Relaxed structures from a DFT study of interstitial O in amorphous In-Ga oxide (In:Ga = 1:1)

They can include metastable forms and reference structures, such as a clean host or a free molecule. Learned potentials proposed many of the starting structures, and made any amorphous part.

A periodic cell (Ga36In36O109), relaxed in r2SCAN:
181
Lattice="13.1439 0 0 0 13.1439 0 0 0 13.1439" pbc="T T T"
In 10.391 7.409 0.146
O 3.803 12.784 0.132
O 5.674 7.51 0.184
O 0.093 4.068 0.337
Ga 8.147 0.188 0.404
Ga 12.768 9.935 0.405
In 2.726 10.737 0.431
O 12.73 0.889 0.49
Ga 5.297 3.478 0.552
O 9.422 5.477 0.557
In 7.39 6.347 0.661
O 12.096 6.388 0.782
Ga 8.28 3.255 0.95
In 8.06 10.119 0.85
O 11.44 11.402 0.889
In 11.297 4.205 1.138
O 6.845 4.373 1.061
O 8.672 8.116 1.078
O 0.92 11.209 1.302
O 7.396 1.615 1.355
In 0.905 2.399 1.372
O 3.34 7.665 1.393
O 7.954 12.045 1.722
In 3.742 0.843 1.815
Ga 11.998 12.95 1.805
O 9.778 3.05 1.888
O 4.714 2.673 2.039
In 5.239 8.575 1.98
O 12.431 9.026 2.013
O 4.179 10.582 2.104
O 10.363 0.414 2.526
O 1.876 0.919 2.592
O 12.264 2.695 2.708
O 6.714 6.928 2.656
O 6.854 9.724 2.668
O 7.602 1.496 2.814
O 1.8 3.715 2.818
In 12.225 7.19 2.851
O 9.557 10.042 3.13
In 6.116 11.694 3.069
O 5.163 0.327 3.211
O 11.443 5.218 3.226
In 0.254 10.486 3.159
O 4.077 5.473 3.253
In 2.659 7.125 3.303
In 8.394 8.185 3.302
Ga 10.534 2.123 3.397
O 12.746 12.451 3.432
Ga 5.946 2.151 3.563
O 1.969 9.254 3.621
In 9.339 12.082 3.553
O 6.644 3.953 3.742
Ga 5.906 5.595 3.667
O 0.778 6.374 3.683
Ga 3.571 10.265 3.842
Ga 3.264 3.927 3.861
In 0.121 4.286 3.896
O 10.395 7.474 3.957
O 4.394 8.39 3.973
In 1.268 0.219 4.423
O 4.379 2.676 4.607
O 9.654 3.508 4.606
Ga 10.142 5.523 4.552
O 8.323 5.769 4.747
O 2.531 11.649 4.715
O 7.502 12.076 4.793
In 10.569 9.464 4.936
O 12.671 9.517 4.891
O 5.091 10.828 4.863
O 10.792 1.28 5.126
Ga 7.851 3.753 5.148
O 7.076 1.989 5.222
O 8.267 8.688 5.343
O 10.405 11.552 5.316
O 5.693 6.171 5.409
O 2.35 4.431 5.484
O 12.809 3.222 5.584
O 2.74 7.361 5.67
Ga 4.6 7.617 5.712
In 1.414 9.192 5.656
Ga 6.986 0.366 5.95
In 6.886 10.207 5.868
O 2.178 1.405 6.01
Ga 11.421 12.925 5.964
Ga 4.011 1.773 6.131
O 0.125 12.896 6.148
O 5.118 0.311 6.265
O 10.755 5.238 6.276
In 7.483 6.802 6.348
In 10.901 3.003 6.425
In 3.82 11.771 6.48
Ga 2.399 5.854 6.692
O 5.897 8.432 6.724
In 1.234 3.24 6.876
O 7.299 4.403 6.956
O 10.726 8.86 6.962
O 2.728 10.051 7.012
O 0.821 8.266 7.395
O 9.187 2.322 7.515
O 3.994 5.921 7.585
O 7.787 13.053 7.567
Ga 1.071 0.313 7.66
O 1.036 5.197 7.725
O 5.44 11.186 7.706
O 11.004 0.087 7.779
O 4.1 2.624 7.772
O 7.798 10.044 7.776
Ga 12.274 8.542 7.878
In 5.32 4.365 8.011
O 8.705 7.139 8.04
Ga 9.22 8.967 7.999
O 2.906 13.012 8.147
In 10.574 5.57 8.252
O 0.697 1.978 8.411
Ga 8.193 3.529 8.449
Ga 2.348 8.863 8.44
Ga 9.34 0.579 8.476
O 11.592 3.7 8.478
In 5.887 9.387 8.71
Ga 6.443 12.395 8.671
O 12.023 6.911 8.855
O 4.093 8.409 8.867
O 0.456 12.241 8.899
Ga 3.983 1.179 9.152
O 5.809 0.822 9.337
O 5.993 6.108 9.317
O 12.004 9.696 9.271
In 11.633 11.783 9.274
Ga 0.562 5.89 9.446
O 6.663 3.379 9.485
O 9.039 4.858 9.463
Ga 4.036 6.622 9.466
O 2.051 7.035 9.47
O 9.556 12.015 9.594
Ga 12.72 2.855 9.66
O 9.291 9.088 9.866
O 1.773 9.74 9.926
In 2.161 11.726 9.986
O 9.008 1.583 10.06
O 3.884 4.8 10.088
In 7.88 7.032 10.058
O 6.739 11.256 10.117
O 0.65 4.234 10.411
Ga 8.513 10.727 10.405
O 3.039 2.028 10.487
O 6.561 8.605 10.537
In 11.388 8.243 10.623
O 3.917 12.71 10.619
O 11.989 1.507 10.749
In 7.001 1.718 10.913
In 5.759 4.678 11.044
O 9.905 6.855 11.241
O 13.077 6.855 11.194
In 1.867 8.111 11.32
O 3.947 7.461 11.44
O 11.945 11.941 11.374
In 2.588 3.884 11.498
Ga 10.168 1.915 11.558
In 9.352 4.776 11.601
O 1.455 12.885 11.642
O 7.42 5.767 11.719
Ga 12.901 0.316 11.883
Ga 2.975 0.793 11.916
Ga 5.325 8.79 11.939
O 3.945 10.153 11.95
In 5.389 11.793 11.895
O 5.55 2.761 12.016
O 10.936 3.56 12.061
O 6.898 0.064 12.22
O 9.008 10.819 12.221
O 8.43 2.845 12.256
O 2.053 5.893 12.487
O 11.399 9.095 12.512
Ga 10.522 11.794 12.494
O 9.809 0.403 12.703
Ga 0.239 5.725 12.695
O 1.235 9.332 12.79
O 4.418 4.875 12.865
O 6.27 10.152 12.968
O 2.521 2.273 13.057
Ga 3.758 6.556 13.124

A periodic cell (Ga36In36O109), relaxed in HSE06:
181
Lattice="13.1439 0 0 0 13.1439 0 0 0 13.1439" pbc="T T T"
In 10.382 7.409 0.141
O 3.777 12.8 0.129
O 5.702 7.56 0.195
Ga 8.131 0.175 0.396
O 0.063 4.082 0.357
Ga 12.781 9.918 0.414
In 2.738 10.724 0.437
O 12.748 0.886 0.503
Ga 5.329 3.492 0.56
O 9.42 5.495 0.551
In 7.38 6.349 0.662
O 12.089 6.404 0.787
In 8.025 10.114 0.803
Ga 8.298 3.244 0.939
O 11.471 11.406 0.876
In 11.281 4.218 1.133
O 6.881 4.371 1.082
O 8.674 8.131 1.071
O 0.947 11.169 1.314
O 7.419 1.611 1.354
In 0.908 2.418 1.372
O 3.348 7.628 1.411
O 7.972 12.025 1.711
In 3.749 0.828 1.823
Ga 12.016 12.944 1.812
O 9.791 3.047 1.884
O 4.731 2.645 2.012
In 5.232 8.549 2.002
O 12.446 9.019 2.023
O 4.177 10.55 2.102
O 10.39 0.399 2.558
O 1.895 0.954 2.601
O 6.852 9.72 2.629
O 12.269 2.706 2.71
O 6.723 6.925 2.663
O 7.594 1.501 2.783
O 1.794 3.734 2.828
In 12.208 7.192 2.856
In 6.135 11.674 3.073
O 5.188 0.3 3.175
O 11.429 5.228 3.229
O 9.57 10.036 3.17
In 0.262 10.47 3.165
O 4.073 5.469 3.294
In 2.656 7.11 3.308
In 8.403 8.212 3.282
Ga 10.551 2.124 3.399
O 12.794 12.435 3.416
Ga 5.944 2.141 3.553
O 1.975 9.258 3.649
In 9.351 12.066 3.552
Ga 5.91 5.599 3.684
O 0.77 6.387 3.674
O 6.613 3.947 3.768
Ga 3.572 10.272 3.844
Ga 3.256 3.919 3.88
In 0.105 4.298 3.871
O 10.384 7.474 3.962
O 4.378 8.382 3.973
In 1.291 0.214 4.416
O 4.353 2.63 4.578
O 9.643 3.503 4.605
Ga 10.125 5.521 4.556
O 2.58 11.685 4.702
O 8.309 5.747 4.761
O 7.512 12.064 4.789
O 12.673 9.498 4.888
O 5.111 10.808 4.853
In 10.579 9.464 4.953
O 10.827 1.303 5.134
O 7.072 1.971 5.206
Ga 7.838 3.743 5.154
O 8.242 8.677 5.321
O 10.432 11.56 5.3
O 5.702 6.193 5.418
O 2.375 4.403 5.514
O 12.781 3.306 5.583
O 2.749 7.336 5.693
Ga 4.602 7.63 5.705
In 1.4 9.13 5.655
Ga 6.972 0.356 5.94
In 6.89 10.197 5.862
O 2.164 1.418 6.013
Ga 11.426 12.936 5.967
Ga 4 1.766 6.129
O 0.13 12.914 6.13
O 5.106 0.299 6.249
O 10.698 5.242 6.293
In 7.49 6.821 6.33
In 10.882 3.019 6.415
In 3.825 11.757 6.477
Ga 2.432 5.822 6.709
O 5.887 8.446 6.72
In 1.194 3.248 6.862
O 7.285 4.371 6.963
O 10.712 8.869 6.98
O 2.739 10.022 6.961
O 0.805 8.291 7.418
O 9.202 2.325 7.534
Ga 1.073 0.32 7.641
O 4.008 5.877 7.615
O 7.773 13.066 7.563
O 1.051 5.198 7.733
O 5.423 11.189 7.722
O 10.995 0.068 7.778
O 4.144 2.603 7.769
O 7.785 10.045 7.758
Ga 12.257 8.544 7.9
In 5.341 4.344 8.026
O 8.658 7.152 8.044
Ga 9.2 8.967 8.014
O 2.901 13.011 8.137
In 10.592 5.554 8.267
O 0.69 1.982 8.393
Ga 2.365 8.875 8.419
Ga 9.337 0.574 8.475
Ga 8.197 3.531 8.452
O 11.599 3.698 8.459
In 5.877 9.389 8.698
Ga 6.447 12.391 8.67
O 12.02 6.906 8.869
O 4.095 8.392 8.858
O 0.443 12.242 8.871
Ga 3.989 1.173 9.146
O 5.983 6.085 9.345
O 11.988 9.69 9.295
In 11.63 11.781 9.274
O 5.805 0.803 9.362
O 6.675 3.378 9.496
O 9.053 4.859 9.46
Ga 0.579 5.892 9.452
Ga 4.035 6.609 9.468
O 2.056 7.044 9.473
Ga 12.717 2.854 9.645
O 9.557 12.003 9.575
O 9.265 9.088 9.871
O 1.808 9.769 9.898
In 2.135 11.758 9.971
O 8.998 1.563 10.068
O 3.875 4.808 10.133
In 7.856 7.037 10.057
O 6.747 11.258 10.111
O 0.643 4.23 10.396
Ga 8.516 10.737 10.408
O 3.055 2.023 10.48
O 6.523 8.593 10.514
In 11.4 8.232 10.641
O 3.892 12.703 10.62
O 11.983 1.539 10.761
In 6.996 1.722 10.916
In 5.758 4.683 11.058
O 9.914 6.862 11.242
O 13.111 6.862 11.206
In 1.877 8.155 11.287
O 11.924 11.98 11.362
In 2.559 3.868 11.475
O 3.92 7.478 11.467
Ga 10.151 1.925 11.559
In 9.345 4.792 11.601
O 1.431 12.915 11.609
O 7.426 5.78 11.719
Ga 12.887 0.342 11.886
Ga 2.955 0.8 11.913
Ga 5.319 8.803 11.941
In 5.372 11.81 11.869
O 5.57 2.782 12.023
O 3.942 10.161 11.967
O 10.907 3.571 12.07
O 6.878 0.073 12.22
O 8.428 2.854 12.247
O 9.025 10.827 12.219
O 2.064 5.808 12.516
O 11.412 9.078 12.521
Ga 10.528 11.81 12.504
O 9.797 0.408 12.709
Ga 0.248 5.737 12.717
O 1.24 9.329 12.775
O 4.508 4.925 12.896
O 6.28 10.192 12.901
O 2.477 2.296 13.022
Ga 3.731 6.545 13.121

A periodic cell (Ga36In36O109, charge -1, net moment 1 μB), relaxed in r2SCAN:
181
Lattice="13.1439 0 0 0 13.1439 0 0 0 13.1439" pbc="T T T"
In 10.391 7.397 0.138
O 5.654 7.504 0.125
O 3.772 12.755 0.114
O 0.079 4.047 0.331
Ga 12.766 9.935 0.387
In 2.736 10.699 0.417
O 12.695 0.892 0.489
Ga 5.28 3.485 0.507
O 9.427 5.479 0.548
Ga 7.977 0.369 0.594
In 7.391 6.354 0.633
O 12.113 6.381 0.75
In 8.078 10.125 0.893
O 11.42 11.415 0.904
Ga 8.214 3.221 1.05
In 11.272 4.199 1.127
O 6.801 4.4 1.057
O 8.675 8.1 1.072
O 0.935 11.201 1.275
In 0.906 2.383 1.367
O 3.342 7.611 1.384
O 7.307 1.723 1.668
In 3.749 0.827 1.788
O 7.911 12.07 1.774
Ga 11.965 12.966 1.819
O 9.771 3.049 1.928
O 4.67 2.693 1.998
In 5.255 8.503 1.976
O 12.495 9.026 1.997
O 4.188 10.527 2.103
O 10.336 0.422 2.585
O 1.891 0.886 2.562
O 6.648 6.895 2.577
O 12.295 2.663 2.724
O 6.868 9.653 2.674
O 1.847 3.684 2.811
In 12.31 7.167 2.805
O 5.308 0.312 3.043
In 6.091 11.589 3.048
O 9.563 10.012 3.058
In 0.307 10.491 3.144
O 11.482 5.191 3.186
Ga 6.105 2.077 3.285
O 4.181 5.399 3.266
In 2.735 7.03 3.306
In 8.474 8.071 3.297
Ga 10.578 2.133 3.434
O 12.755 12.454 3.415
In 9.331 12.023 3.542
Ga 6.045 5.498 3.636
O 1.987 9.181 3.597
O 6.827 3.848 3.729
O 0.834 6.334 3.684
Ga 3.364 3.832 3.808
Ga 3.575 10.187 3.844
In 0.164 4.259 3.899
O 10.596 7.541 3.954
O 4.424 8.327 3.983
O 8.431 6.123 4.345
In 1.272 0.195 4.406
O 4.535 2.599 4.522
Ga 10.159 5.506 4.492
O 9.669 3.52 4.627
O 7.421 1.614 4.706
O 2.541 11.621 4.658
O 7.493 11.952 4.768
In 10.618 9.467 4.902
O 12.718 9.628 4.912
O 5.072 10.796 4.863
O 10.859 1.316 5.163
Ga 7.856 3.411 5.242
O 8.368 8.736 5.335
O 10.408 11.556 5.293
O 5.837 6.098 5.38
O 2.467 4.342 5.466
O 12.876 3.232 5.609
In 1.42 9.098 5.622
O 2.785 7.292 5.655
Ga 4.667 7.484 5.711
In 6.894 10.146 5.825
Ga 6.995 0.291 5.86
O 2.242 1.364 5.887
Ga 11.416 12.92 5.973
Ga 4.062 1.765 6.053
O 5.154 0.298 6.227
O 10.853 5.315 6.202
In 7.646 6.807 6.212
O 0.126 12.873 6.152
In 10.951 3.048 6.443
In 3.79 11.753 6.457
O 8.178 4.72 6.737
Ga 2.427 5.78 6.655
O 5.944 8.383 6.681
O 6.578 3.279 6.82
In 1.353 3.134 6.859
O 10.744 8.952 6.972
O 2.698 10.021 6.972
O 0.807 8.207 7.37
O 9.208 2.296 7.518
O 4.032 5.888 7.538
O 7.755 13.075 7.526
Ga 0.984 0.23 7.71
O 1.087 5.109 7.697
O 5.376 11.188 7.736
O 10.989 0.041 7.79
O 3.858 2.521 7.754
O 7.763 10.067 7.763
Ga 12.266 8.517 7.878
O 8.739 7.191 8.017
Ga 9.219 9.025 7.989
In 5.124 4.2 8.104
O 2.827 12.937 8.126
In 10.463 5.581 8.181
Ga 8.102 3.54 8.319
O 0.632 1.927 8.378
Ga 2.339 8.824 8.395
Ga 9.322 0.58 8.47
O 11.565 3.737 8.469
Ga 6.422 12.406 8.645
In 5.874 9.365 8.657
O 11.993 6.865 8.809
O 4.088 8.374 8.789
O 0.393 12.185 8.964
Ga 3.901 1.091 9.147
O 5.753 0.828 9.319
O 5.976 6.096 9.323
O 12.035 9.658 9.297
In 11.564 11.728 9.304
Ga 0.536 5.849 9.375
Ga 4.043 6.61 9.429
O 2.043 6.987 9.43
O 6.663 3.399 9.511
O 8.981 4.845 9.454
Ga 12.677 2.841 9.632
O 9.499 11.99 9.564
O 9.288 9.111 9.858
O 1.783 9.685 9.896
O 3.879 4.748 10.021
In 7.871 7.014 10.014
In 2.125 11.666 10.01
O 8.978 1.522 10.103
O 6.73 11.316 10.135
O 0.63 4.209 10.383
Ga 8.48 10.72 10.435
O 2.974 1.989 10.47
O 6.564 8.625 10.494
In 11.366 8.208 10.613
O 3.871 12.69 10.605
O 11.95 1.518 10.752
In 6.977 1.71 10.915
In 5.766 4.692 11.031
O 9.884 6.845 11.232
O 13.057 6.822 11.154
In 1.827 8.055 11.286
O 3.934 7.459 11.386
O 11.828 11.983 11.403
In 2.575 3.858 11.463
Ga 10.096 1.899 11.617
In 9.315 4.753 11.59
O 1.404 12.855 11.644
O 7.414 5.784 11.711
Ga 12.855 0.318 11.875
Ga 2.926 0.764 11.908
Ga 5.338 8.801 11.911
O 3.962 10.156 11.928
In 5.397 11.801 11.9
O 5.504 2.764 11.977
O 10.895 3.542 12.082
O 9.001 10.79 12.239
O 6.815 0.131 12.327
O 8.38 2.839 12.325
O 2.039 5.883 12.44
O 11.415 9.066 12.506
Ga 10.427 11.87 12.566
Ga 0.224 5.688 12.652
O 1.234 9.335 12.736
O 9.681 0.444 12.82
O 4.387 4.868 12.806
O 2.504 2.256 13.039
O 6.293 10.15 12.963
Ga 3.759 6.56 13.075

A periodic cell (Ga36In36O109, charge -1, net moment 1 μB), relaxed in HSE06:
181
Lattice="13.1439 0 0 0 13.1439 0 0 0 13.1439" pbc="T T T"
In 10.388 7.402 0.136
O 5.675 7.54 0.129
O 3.748 12.773 0.11
O 0.052 4.066 0.357
Ga 12.786 9.919 0.395
In 2.751 10.689 0.42
O 12.714 0.889 0.498
Ga 5.308 3.497 0.51
O 9.435 5.498 0.544
Ga 7.966 0.351 0.591
In 7.39 6.355 0.637
O 12.112 6.404 0.756
In 8.046 10.114 0.855
O 11.453 11.419 0.889
Ga 8.227 3.2 1.044
In 11.255 4.214 1.123
O 6.835 4.395 1.066
O 8.683 8.109 1.077
O 0.966 11.164 1.286
In 0.908 2.4 1.368
O 3.353 7.583 1.396
O 7.331 1.709 1.673
In 3.756 0.81 1.797
O 7.931 12.045 1.766
Ga 11.985 12.96 1.822
O 9.783 3.047 1.927
O 4.69 2.663 1.968
In 5.254 8.485 1.987
O 12.514 9.02 2.005
O 4.193 10.509 2.101
O 10.365 0.404 2.609
O 1.91 0.918 2.571
O 6.647 6.887 2.574
O 6.87 9.647 2.644
O 12.298 2.666 2.726
O 1.837 3.696 2.824
In 12.3 7.17 2.811
O 5.33 0.287 3.011
O 9.578 9.999 3.105
In 0.314 10.476 3.149
In 6.11 11.573 3.053
O 11.47 5.2 3.183
Ga 6.097 2.066 3.279
O 4.167 5.392 3.295
In 2.732 7.021 3.305
In 8.489 8.078 3.299
Ga 10.59 2.132 3.433
O 12.802 12.44 3.397
In 9.344 12.005 3.538
Ga 6.035 5.501 3.639
O 1.995 9.192 3.623
O 6.792 3.845 3.746
O 0.831 6.343 3.67
Ga 3.347 3.827 3.833
Ga 3.579 10.2 3.843
In 0.143 4.269 3.87
O 10.606 7.545 3.968
O 4.408 8.325 3.971
O 8.435 6.136 4.342
In 1.293 0.189 4.4
O 4.497 2.554 4.497
Ga 10.153 5.508 4.497
O 9.65 3.524 4.627
O 7.395 1.615 4.712
O 2.589 11.655 4.655
O 7.503 11.945 4.766
In 10.633 9.467 4.921
O 12.728 9.615 4.913
O 5.094 10.775 4.856
O 10.869 1.339 5.17
Ga 7.837 3.411 5.241
O 8.356 8.721 5.333
O 10.432 11.565 5.279
O 5.841 6.131 5.37
O 2.49 4.316 5.498
O 12.843 3.301 5.597
In 1.414 9.053 5.624
O 2.8 7.271 5.674
Ga 4.675 7.513 5.685
In 6.91 10.137 5.817
Ga 6.978 0.282 5.853
O 2.213 1.377 5.898
Ga 11.412 12.937 5.975
Ga 4.04 1.753 6.053
O 0.121 12.892 6.133
O 5.138 0.284 6.209
O 10.812 5.321 6.216
In 7.649 6.799 6.206
In 10.926 3.072 6.433
In 3.802 11.735 6.459
O 8.116 4.709 6.74
Ga 2.468 5.754 6.672
O 5.934 8.4 6.674
In 1.298 3.148 6.838
O 6.551 3.274 6.818
O 2.713 9.995 6.932
O 10.735 8.958 6.99
O 0.797 8.233 7.391
O 9.209 2.31 7.535
O 7.741 13.087 7.522
O 4.05 5.84 7.574
Ga 0.987 0.239 7.687
O 1.102 5.115 7.698
O 10.973 0.035 7.787
O 3.89 2.482 7.763
O 7.751 10.065 7.75
O 5.361 11.193 7.762
Ga 12.256 8.524 7.898
O 8.713 7.191 8.019
Ga 9.2 9.018 7.997
In 5.115 4.158 8.141
O 2.82 12.927 8.118
In 10.479 5.584 8.193
Ga 8.109 3.561 8.324
O 0.625 1.933 8.359
Ga 2.355 8.833 8.382
Ga 9.314 0.583 8.468
O 11.569 3.741 8.45
In 5.864 9.363 8.64
Ga 6.43 12.402 8.651
O 11.998 6.866 8.825
O 4.09 8.358 8.784
O 0.378 12.187 8.931
Ga 3.904 1.071 9.149
O 5.752 0.809 9.348
O 12.016 9.657 9.317
In 11.559 11.735 9.303
Ga 0.554 5.849 9.377
O 5.974 6.092 9.364
Ga 4.052 6.598 9.432
O 2.051 6.991 9.434
O 6.673 3.405 9.511
O 8.999 4.854 9.456
O 9.501 11.977 9.545
Ga 12.673 2.846 9.616
O 9.262 9.104 9.86
O 1.812 9.707 9.877
In 7.858 7.029 10.018
In 2.096 11.691 9.992
O 8.967 1.503 10.113
O 3.886 4.743 10.051
O 6.744 11.327 10.14
O 0.629 4.207 10.365
Ga 8.486 10.726 10.437
O 2.995 1.983 10.47
O 6.533 8.623 10.472
In 11.388 8.199 10.63
O 3.846 12.677 10.604
O 11.946 1.55 10.76
In 6.975 1.712 10.919
In 5.78 4.702 11.044
O 13.09 6.83 11.168
O 9.901 6.854 11.236
In 1.838 8.085 11.261
In 2.56 3.846 11.443
O 3.913 7.472 11.407
O 11.808 12.023 11.389
Ga 10.08 1.907 11.62
In 9.318 4.77 11.593
O 1.381 12.882 11.611
O 7.431 5.8 11.714
Ga 12.841 0.344 11.875
Ga 2.904 0.77 11.908
Ga 5.337 8.812 11.911
O 3.967 10.164 11.947
In 5.385 11.815 11.876
O 5.532 2.788 11.979
O 10.872 3.549 12.091
O 9.019 10.789 12.239
O 6.795 0.14 12.332
O 8.382 2.844 12.319
O 2.053 5.817 12.458
O 11.433 9.054 12.514
Ga 10.434 11.878 12.575
Ga 0.237 5.703 12.679
O 1.246 9.332 12.725
O 9.671 0.444 12.824
O 4.454 4.903 12.824
O 6.303 10.182 12.912
O 2.46 2.279 13.007
Ga 3.745 6.553 13.072

A periodic cell (Ga36In36O109, charge -2), relaxed in r2SCAN:
181
Lattice="13.1439 0 0 0 13.1439 0 0 0 13.1439" pbc="T T T"
O 5.668 7.52 0.129
O 3.753 12.76 0.14
In 10.415 7.425 0.184
O 0.07 4.071 0.344
Ga 5.318 3.486 0.423
Ga 12.788 9.944 0.429
In 2.747 10.713 0.428
O 12.682 0.914 0.5
Ga 7.972 0.357 0.573
O 9.448 5.502 0.568
In 7.399 6.357 0.625
O 12.136 6.41 0.794
In 8.08 10.118 0.896
O 11.428 11.44 0.928
Ga 8.226 3.214 1.032
O 6.82 4.397 1.029
O 8.675 8.1 1.082
In 11.28 4.211 1.165
O 0.946 11.212 1.291
In 0.897 2.407 1.371
O 3.349 7.567 1.4
O 7.34 1.715 1.647
In 3.739 0.835 1.823
O 7.917 12.062 1.755
O 4.72 2.66 1.877
Ga 11.969 12.994 1.851
O 9.759 3.081 1.951
In 5.249 8.463 2.003
O 12.518 9.049 2.044
O 4.185 10.484 2.105
O 1.868 0.901 2.55
O 10.325 0.438 2.599
O 6.654 6.866 2.577
O 12.266 2.675 2.745
O 6.865 9.623 2.674
O 1.808 3.716 2.814
In 12.304 7.182 2.86
O 5.357 0.27 2.96
In 6.092 11.55 3.041
O 9.54 10.025 3.054
Ga 6.106 2.054 3.231
O 11.459 5.194 3.219
In 0.342 10.536 3.183
O 4.171 5.372 3.251
In 2.725 7.002 3.325
In 8.48 8.054 3.321
O 12.783 12.498 3.439
Ga 10.527 2.147 3.462
In 9.317 12.032 3.539
Ga 6.032 5.47 3.628
O 1.985 9.151 3.601
O 6.789 3.815 3.738
O 0.819 6.324 3.735
Ga 3.345 3.805 3.791
O 10.578 7.584 3.943
Ga 3.572 10.158 3.851
In 0.137 4.245 3.952
O 4.423 8.298 4.005
O 4.392 2.402 4.301
In 1.324 0.258 4.439
O 8.429 6.107 4.363
Ga 10.095 5.369 4.505
O 2.509 11.594 4.623
O 7.436 1.565 4.667
O 9.593 3.477 4.681
O 7.493 11.911 4.763
In 10.622 9.482 4.894
O 12.726 9.656 4.935
O 5.058 10.787 4.859
O 10.888 1.316 5.17
O 10.417 11.565 5.281
Ga 7.637 3.36 5.385
O 5.834 6.083 5.367
O 8.361 8.709 5.358
O 2.555 4.323 5.479
In 1.427 9.101 5.63
O 12.965 3.185 5.667
O 2.77 7.286 5.667
Ga 4.661 7.449 5.747
Ga 6.995 0.263 5.842
In 6.871 10.11 5.818
O 2.386 1.3 5.923
Ga 11.442 12.915 5.965
Ga 4.367 1.939 6.087
O 5.17 0.267 6.224
O 10.898 5.281 6.178
In 7.648 6.728 6.242
O 0.147 12.871 6.159
In 10.983 3.028 6.445
In 3.761 11.818 6.433
O 5.987 3.006 6.466
Ga 2.437 5.761 6.655
O 5.941 8.357 6.703
O 8 4.641 6.818
In 1.517 3.052 6.881
O 10.754 8.972 6.978
O 2.698 10.05 6.968
O 0.808 8.234 7.388
O 9.177 2.289 7.5
O 4.063 5.917 7.513
O 7.747 13.061 7.523
Ga 0.992 0.218 7.722
O 1.118 5.072 7.699
O 5.34 11.184 7.732
O 10.981 0.038 7.78
O 3.717 2.57 7.799
O 7.752 10.064 7.756
Ga 12.269 8.542 7.897
In 5.193 4.196 7.971
O 8.776 7.177 8.014
Ga 9.21 9.022 7.967
In 10.509 5.606 8.143
O 2.817 12.914 8.183
O 0.627 1.911 8.387
Ga 8.244 3.604 8.389
Ga 2.344 8.856 8.397
Ga 9.308 0.573 8.45
O 11.536 3.72 8.473
Ga 6.376 12.422 8.618
In 5.867 9.377 8.659
O 12.025 6.873 8.818
O 4.082 8.386 8.8
O 0.384 12.171 8.97
Ga 3.858 1.141 9.136
O 5.714 0.85 9.292
O 6.011 6.141 9.301
O 12.019 9.666 9.323
In 11.557 11.746 9.316
O 6.7 3.411 9.394
Ga 0.565 5.843 9.357
Ga 4.057 6.608 9.399
O 2.05 6.994 9.432
O 9.073 4.89 9.495
Ga 12.686 2.844 9.616
O 9.493 11.997 9.566
O 9.261 9.106 9.847
O 1.782 9.7 9.906
O 3.894 4.769 9.989
In 7.905 7.069 10.03
In 2.132 11.685 10.022
O 8.989 1.546 10.082
O 6.721 11.347 10.121
O 0.625 4.22 10.373
Ga 8.464 10.728 10.429
O 2.945 1.998 10.49
O 6.562 8.655 10.505
In 11.397 8.214 10.647
O 3.868 12.716 10.642
O 11.945 1.532 10.755
In 6.986 1.709 10.857
In 5.797 4.715 10.946
O 13.073 6.845 11.183
O 9.904 6.885 11.278
In 1.843 8.07 11.29
In 2.591 3.878 11.442
O 3.937 7.475 11.397
O 11.823 11.999 11.413
Ga 10.098 1.913 11.618
In 9.354 4.786 11.624
O 7.436 5.797 11.694
O 1.39 12.866 11.655
Ga 12.845 0.336 11.888
Ga 2.911 0.776 11.932
O 5.536 2.798 11.878
Ga 5.338 8.82 11.923
O 3.962 10.168 11.931
In 5.391 11.821 11.9
O 10.905 3.543 12.116
O 9.007 10.788 12.234
O 6.812 0.156 12.3
O 8.39 2.854 12.301
O 2.052 5.868 12.447
O 11.434 9.092 12.538
Ga 10.432 11.868 12.585
Ga 0.236 5.714 12.682
O 9.677 0.446 12.808
O 4.424 4.881 12.753
O 1.25 9.335 12.76
O 2.484 2.283 13.036
O 6.301 10.178 12.956
Ga 3.772 6.553 13.068
